Relaxed structures from a DFT study of an adlayer of TiCp on Si-terminated C54-TiSi2(111)

They can include metastable forms and reference structures, such as a clean host or a free molecule. Learned potentials proposed many of the starting structures, and made any amorphous part.

A slab (C30H30Si48Ti30), relaxed in rev-vdW-DF2 with the first 30 atoms held:
138
Lattice="11.8869 0 0 -3.2621 11.4608 0 0 0 25" pbc="T T F"
Si 0.07 2.651 6
Si 6.014 2.651 6
Si 2.945 6.471 6
Si 8.889 6.471 6
Si -0.123 10.292 6
Si 5.82 10.292 6
Si 3.042 1.896 6.934
Si 8.986 1.896 6.934
Si -0.026 5.716 6.934
Si 5.917 5.716 6.934
Si 2.849 9.536 6.934
Si 8.792 9.536 6.934
Ti 5.072 0.384 7.256
Ti 11.016 0.384 7.256
Ti 2.004 4.204 7.256
Ti 7.947 4.204 7.256
Ti -1.065 8.024 7.256
Ti 4.879 8.024 7.256
Ti -0.968 3.448 8.19
Ti 4.975 3.448 8.19
Ti 1.907 7.269 8.19
Ti 7.85 7.269 8.19
Ti -1.162 11.089 8.19
Ti 4.782 11.089 8.19
Si 1.062 1.936 8.512
Si 7.005 1.936 8.512
Si 3.937 5.757 8.512
Si 9.88 5.757 8.512
Si 0.868 9.577 8.512
Si 6.812 9.577 8.512
Si 4.028 1.197 9.449
Si 9.943 1.2 9.449
Si 6.872 5.008 9.448
Si 3.821 8.846 9.441
Si 0.95 5.017 9.451
Si -2.139 8.842 9.475
Si 2.918 3.43 9.714
Si 8.868 3.439 9.742
Si -0.149 7.248 9.73
Si 5.809 7.259 9.73
Si 2.741 11.088 9.725
Si 8.678 11.075 9.764
Si -0.075 2.677 10.54
Si 8.729 6.487 10.497
Si -0.247 10.33 10.538
Si 5.878 2.675 10.622
Si 2.796 6.502 10.57
Si 5.707 10.316 10.594
Ti -1.071 5.011 11.041
Ti 4.806 4.976 10.99
Ti 1.777 8.823 11.025
Ti 2.002 1.2 11.05
Ti 7.92 1.171 11.06
Ti 7.781 8.825 11.243
Ti 4.999 0.407 11.916
Ti 10.898 0.493 11.912
Ti 1.937 4.253 11.9
Ti 7.823 4.251 11.911
Ti -1.139 8.098 11.894
Ti 4.745 8.058 11.874
Si 6.619 6.459 12.315
Si 3.715 10.358 12.336
Si 3.908 2.703 12.376
Si 9.736 2.754 12.409
Si 0.76 6.546 12.507
Si -2.342 10.441 12.536
Si 9.011 6.46 12.822
Si 0.161 2.732 12.937
Si 3.121 6.415 13.003
Si 6.064 10.104 13.013
Si -0.006 10.286 12.967
Si 6.284 2.511 13.074
Ti 1.959 1.092 13.815
Ti 5.134 4.882 13.807
Ti 2.014 8.787 13.761
Ti 8.417 0.995 13.873
Ti -1.06 5.112 13.907
H 7.236 7.905 14.359
H -2.084 8.623 14.58
Ti 7.785 10.788 14.642
H 2.65 3.835 14.734
H 10.423 2.849 15.015
H 5.373 7.479 14.968
H 1.668 11.453 14.989
C 7.634 8.576 15.113
H 4.134 10.398 15.103
C 2.477 2.869 15.193
H 7.871 3.578 15.164
H -0.345 7.545 15.154
C 9.001 8.954 15.232
H 4.506 1.943 15.28
C 9.609 2.247 15.386
C 5.338 6.493 15.41
C 3.219 9.928 15.427
C 1.918 10.467 15.357
C 3.441 1.862 15.475
C 8.265 2.63 15.496
H 7.481 5.851 15.455
C 1.224 2.396 15.621
H 0.306 2.945 15.555
C -0.666 6.614 15.597
C 6.439 5.636 15.655
C 9.745 0.913 15.845
C 4.151 5.8 15.787
H 3.142 6.191 15.768
H 9.026 6.912 15.833
C 1.015 9.456 15.799
H 1.243 5.448 15.867
C 9.886 6.268 15.915
H -0.064 9.529 15.863
C 0.164 5.521 15.971
C 3.139 8.633 15.962
C 2.772 0.789 16.105
C 7.547 1.541 16.081
H 10.708 0.542 16.249
C 1.398 1.122 16.196
C 5.928 4.442 16.223
H 3.976 8.015 16.236
C 1.78 8.328 16.179
C 6.93 9.169 16.195
C 8.462 0.511 16.342
H 6.483 1.503 16.302
C 4.533 4.555 16.32
H 5.869 9.075 16.396
C -2.746 9.729 16.405
C 9.89 5.008 16.535
H -0.017 11.376 16.528
H 6.502 3.621 16.624
C -0.67 4.556 16.592
H 1.391 7.422 16.626
H 0.656 0.585 16.766
H 3.875 3.833 16.783
H -1.817 10.11 16.811
H 4.978 11.033 16.834
H 9.026 4.499 16.95
C 7.864 9.869 16.992
H -0.349 3.653 17.098
H 7.633 10.431 17.896

A slab (C30H30Si48Ti30, net moment 0.3 μB), relaxed in rev-vdW-DF2 with the first 30 atoms held:
138
Lattice="11.8869 0 0 -3.2621 11.4608 0 0 0 25" pbc="T T F"
Si 0.07 2.651 6
Si 6.014 2.651 6
Si 2.945 6.471 6
Si 8.889 6.471 6
Si -0.123 10.292 6
Si 5.82 10.292 6
Si 3.042 1.896 6.934
Si 8.986 1.896 6.934
Si -0.026 5.716 6.934
Si 5.917 5.716 6.934
Si 2.849 9.536 6.934
Si 8.792 9.536 6.934
Ti 5.072 0.384 7.256
Ti 11.016 0.384 7.256
Ti 2.004 4.204 7.256
Ti 7.947 4.204 7.256
Ti -1.065 8.024 7.256
Ti 4.879 8.024 7.256
Ti -0.968 3.448 8.19
Ti 4.975 3.448 8.19
Ti 1.907 7.269 8.19
Ti 7.85 7.269 8.19
Ti -1.162 11.089 8.19
Ti 4.782 11.089 8.19
Si 1.062 1.936 8.512
Si 7.005 1.936 8.512
Si 3.937 5.757 8.512
Si 9.88 5.757 8.512
Si 0.868 9.577 8.512
Si 6.812 9.577 8.512
Si 4.016 1.192 9.448
Si 9.966 1.195 9.45
Si 0.964 5.023 9.446
Si 3.802 8.833 9.443
Si 6.862 5.004 9.451
Si -2.135 8.833 9.477
Si 2.923 3.442 9.726
Si 8.861 3.432 9.728
Si -0.138 7.257 9.72
Si 2.735 11.087 9.731
Si 8.676 11.065 9.745
Si 5.798 7.249 9.755
Si -0.048 2.695 10.544
Si 8.718 6.481 10.455
Si 5.666 10.275 10.523
Si 5.862 2.646 10.591
Si 2.811 6.513 10.645
Si -0.251 10.319 10.585
Ti 1.994 1.189 11.029
Ti 7.952 1.157 11.042
Ti -1.083 5.009 10.995
Ti 4.824 4.968 11.024
Ti 1.772 8.826 11.024
Ti 7.751 8.82 11.203
Ti 4.955 0.391 11.926
Ti 10.986 0.502 11.913
Ti 7.81 4.232 11.903
Ti 1.961 4.251 11.927
Ti -1.128 8.058 11.899
Ti 4.751 8.089 11.902
Si 9.786 2.808 12.398
Si 0.854 6.561 12.439
Si 3.682 10.395 12.382
Si 3.87 2.677 12.497
Si 6.566 6.451 12.468
Si -2.336 10.345 12.506
Si 8.969 6.435 12.749
Si 6.037 10.358 12.895
Si 6.244 2.496 13.022
Si 0.184 2.751 12.962
Si 0.016 10.213 13.059
Si 3.197 6.371 13.15
Ti 8.366 1.197 13.729
Ti 1.843 0.964 13.774
Ti -1.085 5.055 13.796
Ti 2.089 8.793 13.806
Ti 5.123 4.806 13.913
H 8.48 8.267 14.225
H 5.872 8.61 14.625
H -0.957 7.795 14.944
Ti 7.701 11.047 14.903
H 9.81 2.121 14.977
H 2.352 3.607 15.096
C 8.038 8.774 15.079
H 4.195 10.534 15.104
H 7.757 4.354 15.237
H 7.173 1.123 15.308
H 1.143 6.134 15.34
C 6.649 9.021 15.265
C 2.157 2.586 15.411
C -1 6.79 15.355
C 3.377 9.908 15.425
H -0.065 2.527 15.51
H 1.632 11.284 15.456
H 4.194 1.697 15.574
C 0.88 2.014 15.577
C 6.753 4.559 15.593
C 0.11 5.935 15.585
C 2.033 10.294 15.631
C 3.122 1.568 15.652
C 9.713 6.068 15.699
H 8.701 6.449 15.681
H 6.659 6.79 15.655
H 4.416 7.974 15.677
C 3.504 8.544 15.731
C 9.464 1.381 15.756
C 6.166 5.835 15.777
C 2.443 0.367 15.95
C 1.037 0.638 15.89
H 5.938 2.516 15.935
C 5.773 3.583 15.905
C 8.04 1.155 16.011
C -0.374 4.726 16.123
C 1.322 9.142 16.073
C 10.099 4.786 16.16
C 4.822 5.639 16.192
C 2.243 8.07 16.153
C 8.729 9.305 16.188
H -0.371 10.888 16.238
C 4.59 4.252 16.28
H -2.083 9.283 16.338
H 0.276 9.073 16.354
H 0.295 0.099 16.496
H 0.251 3.955 16.544
H 9.437 4.016 16.547
H 4.115 6.388 16.512
C 6.488 9.732 16.483
H 2.039 7.09 16.56
H 3.686 3.797 16.66
H 5.557 10.102 16.903
C 10.048 1.468 17.081
C 7.77 9.899 17.055
H 11.068 1.761 17.306
C 7.83 1.016 17.373
H 6.877 0.78 17.844
C 9.07 1.214 18.034
H 7.975 10.402 17.997
H 9.231 1.176 19.11

A slab (C30H30Si48Ti30, net moment 0.4 μB), relaxed in rev-vdW-DF2 with the first 30 atoms held:
138
Lattice="11.8869 0 0 -3.2621 11.4608 0 0 0 25" pbc="T T F"
Si 0.07 2.651 6
Si 6.014 2.651 6
Si 2.945 6.471 6
Si 8.889 6.471 6
Si -0.123 10.292 6
Si 5.82 10.292 6
Si 3.042 1.896 6.934
Si 8.986 1.896 6.934
Si -0.026 5.716 6.934
Si 5.917 5.716 6.934
Si 2.849 9.536 6.934
Si 8.792 9.536 6.934
Ti 5.072 0.384 7.256
Ti 11.016 0.384 7.256
Ti 2.004 4.204 7.256
Ti 7.947 4.204 7.256
Ti -1.065 8.024 7.256
Ti 4.879 8.024 7.256
Ti -0.968 3.448 8.19
Ti 4.975 3.448 8.19
Ti 1.907 7.269 8.19
Ti 7.85 7.269 8.19
Ti -1.162 11.089 8.19
Ti 4.782 11.089 8.19
Si 1.062 1.936 8.512
Si 7.005 1.936 8.512
Si 3.937 5.757 8.512
Si 9.88 5.757 8.512
Si 0.868 9.577 8.512
Si 6.812 9.577 8.512
Si 0.953 5.014 9.45
Si 6.869 5.006 9.449
Si 3.828 8.85 9.437
Si 4.011 1.202 9.456
Si 9.951 1.206 9.455
Si -2.151 8.844 9.478
Si 2.926 3.442 9.741
Si 8.858 3.434 9.723
Si -0.161 7.24 9.712
Si 5.814 7.253 9.745
Si 2.723 11.088 9.691
Si 8.686 11.086 9.785
Si 8.726 6.488 10.487
Si -0.266 10.319 10.525
Si -0.039 2.681 10.572
Si 5.871 2.664 10.627
Si 2.817 6.508 10.58
Si 5.722 10.322 10.558
Ti -1.086 4.991 11.01
Ti 4.833 4.982 11.027
Ti 1.755 8.808 10.968
Ti 2.025 1.191 11.136
Ti 7.916 1.154 11.061
Ti 7.764 8.821 11.249
Ti 4.967 0.421 11.885
Ti 10.915 0.509 11.941
Ti 7.815 4.236 11.906
Ti 1.96 4.267 11.928
Ti -1.142 8.091 11.892
Ti 4.766 8.076 11.869
Si 3.681 10.354 12.161
Si 9.763 2.766 12.335
Si 6.609 6.458 12.442
Si 0.823 6.589 12.357
Si 3.875 2.706 12.509
Si -2.412 10.379 12.62
Si 9.02 6.41 12.794
Si -0.059 10.317 12.947
Si 0.171 2.782 13.001
Si 3.163 6.423 13.017
Si 5.995 10.229 12.973
Si 6.252 2.541 13.096
Ti 2.076 8.912 13.672
Ti 1.773 1.016 13.95
Ti 8.426 1.138 13.888
Ti 5.083 4.867 13.911
Ti -0.866 5.289 13.852
H 9.041 8.226 14.363
H 3.363 11.455 14.532
H 6.43 8.065 14.587
Ti 7.669 10.758 14.722
H 10.541 2.843 15.001
H -0.952 8.035 14.98
C 2.99 10.552 15.001
H 2.486 3.622 15.082
H 8.1 3.825 15.127
H 4.694 9.166 15.131
H 1.379 6.747 15.198
C 8.473 8.68 15.165
H 0.924 11.201 15.214
H 4.731 7.391 15.298
C 7.059 8.624 15.271
C 3.654 9.355 15.343
C 9.686 2.318 15.399
C -0.824 7.039 15.388
C 1.654 10.447 15.408
H 4.268 1.66 15.457
C 2.273 2.65 15.508
C 8.387 2.837 15.468
C 0.415 6.367 15.504
C 4.934 6.396 15.643
C 3.209 1.598 15.692
H 7.163 6.311 15.671
C 6.212 5.82 15.825
C 9.675 0.973 15.865
C 1.007 2.179 15.913
C 10.056 6.175 15.895
C 7.541 1.82 16.009
H 0.097 2.747 15.976
C 3.956 5.419 15.968
H 2.881 5.555 15.967
H 9.004 6.407 16.001
C 2.71 8.517 15.994
C 1.469 9.193 16.026
C 0.189 5.116 16.103
C 2.508 0.485 16.221
H 6.472 1.887 16.185
H 10.561 0.503 16.332
C 8.334 0.697 16.288
C 6.022 4.511 16.303
C -1.201 4.992 16.341
C 8.982 9.397 16.271
C 1.151 0.85 16.351
C 4.641 4.256 16.382
H 0.964 4.433 16.415
H 2.914 7.556 16.447
H 0.551 8.81 16.461
C 6.698 9.314 16.456
H -1.859 9.595 16.471
H -0.338 11.012 16.572
H 6.795 3.864 16.678
H 4.715 11.23 16.716
H 4.191 3.361 16.789
H 10.189 4.168 16.84
H 0.423 0.288 16.91
H 5.7 9.425 16.865
C 7.883 9.789 17.065
H 7.925 10.354 17.997

A slab (C30H30Si48Ti30), relaxed in rev-vdW-DF2 with the first 30 atoms held:
138
Lattice="11.8869 0 0 -3.2621 11.4608 0 0 0 25" pbc="T T F"
Si 0.07 2.651 6
Si 6.014 2.651 6
Si 2.945 6.471 6
Si 8.889 6.471 6
Si -0.123 10.292 6
Si 5.82 10.292 6
Si 3.042 1.896 6.934
Si 8.986 1.896 6.934
Si -0.026 5.716 6.934
Si 5.917 5.716 6.934
Si 2.849 9.536 6.934
Si 8.792 9.536 6.934
Ti 5.072 0.384 7.256
Ti 11.016 0.384 7.256
Ti 2.004 4.204 7.256
Ti 7.947 4.204 7.256
Ti -1.065 8.024 7.256
Ti 4.879 8.024 7.256
Ti -0.968 3.448 8.19
Ti 4.975 3.448 8.19
Ti 1.907 7.269 8.19
Ti 7.85 7.269 8.19
Ti -1.162 11.089 8.19
Ti 4.782 11.089 8.19
Si 1.062 1.936 8.512
Si 7.005 1.936 8.512
Si 3.937 5.757 8.512
Si 9.88 5.757 8.512
Si 0.868 9.577 8.512
Si 6.812 9.577 8.512
Si 4.013 1.196 9.449
Si 0.955 5.019 9.447
Si 6.863 5.006 9.445
Si 3.799 8.828 9.434
Si 9.972 1.199 9.451
Si -2.135 8.838 9.476
Si 2.917 3.443 9.731
Si 8.864 3.436 9.737
Si -0.144 7.252 9.721
Si 2.729 11.081 9.725
Si 5.804 7.251 9.751
Si 8.672 11.068 9.752
Si 8.721 6.479 10.454
Si 5.671 10.278 10.525
Si -0.051 2.682 10.566
Si 5.86 2.659 10.569
Si 2.803 6.505 10.633
Si -0.247 10.317 10.583
Ti 1.99 1.179 11.027
Ti 7.938 1.167 11.001
Ti -1.087 4.995 11.003
Ti 4.827 4.977 11.027
Ti 1.78 8.823 11.025
Ti 7.753 8.818 11.201
Ti 4.97 0.41 11.927
Ti 10.96 0.503 11.936
Ti 7.799 4.234 11.905
Ti 1.921 4.254 11.93
Ti -1.13 8.074 11.896
Ti 4.755 8.075 11.891
Si 3.708 10.385 12.312
Si 0.837 6.577 12.434
Si 3.821 2.691 12.477
Si 9.697 2.761 12.527
Si 6.581 6.465 12.451
Si -2.328 10.368 12.516
Si 8.969 6.446 12.751
Si 6.097 10.286 12.9
Si 6.166 2.532 13.01
Si 0.12 2.77 13.012
Si 3.171 6.397 13.132
Si 0.032 10.24 13.062
Ti 8.116 0.99 13.638
Ti 1.845 1.007 13.785
Ti -1.064 5.105 13.808
Ti 2.149 8.906 13.807
Ti 5.134 4.871 13.908
H 8.777 8.328 14.283
H 6.157 8.571 14.524
Ti 7.863 11.097 14.934
H -1.014 7.867 14.955
H 2.518 3.603 15.12
C 8.275 8.818 15.113
H 10.427 2.13 15.175
H 7.853 2.296 15.166
H 7.793 4.379 15.174
C 6.871 9.023 15.208
H 1.148 6.313 15.316
H 4.231 10.784 15.252
H 4.337 1.633 15.371
C 2.324 2.584 15.435
C -1.015 6.859 15.36
C 6.798 4.603 15.546
H 4.605 8.14 15.467
C 3.458 10.049 15.456
C 3.275 1.532 15.563
C 0.133 6.058 15.573
H 6.776 6.834 15.599
C 3.676 8.667 15.612
C 1.054 2.048 15.7
H 0.13 2.591 15.748
C 6.257 5.896 15.736
C 9.739 6.084 15.725
H 8.711 6.419 15.725
C 2.106 10.323 15.745
H 1.666 11.307 15.712
C 8.39 1.549 15.806
C 2.584 0.341 15.88
C 1.188 0.655 15.939
C 9.846 1.522 15.873
H 5.92 2.584 15.916
C 5.796 3.66 15.893
C 2.46 8.083 16.038
C -0.282 4.824 16.109
C 1.477 9.1 16.104
H -0.257 10.827 16.077
C 10.189 4.819 16.173
C 4.924 5.75 16.193
C 4.646 4.371 16.299
C 8.871 9.342 16.274
H 2.339 7.056 16.353
H 0.45 8.951 16.425
C 6.607 9.715 16.422
H 0.393 4.089 16.518
H 4.268 6.539 16.529
H -1.954 9.343 16.502
H 0.47 0.097 16.554
H 9.564 4.017 16.561
H 3.74 3.944 16.707
H 5.644 10.052 16.793
C 7.9 1.268 17.103
C 7.843 9.898 17.082
C 10.175 1.289 17.244
H 6.852 1.218 17.394
H 11.172 1.324 17.677
C 8.99 1.08 17.967
H 7.976 10.379 18.048
H 8.926 0.829 19.025
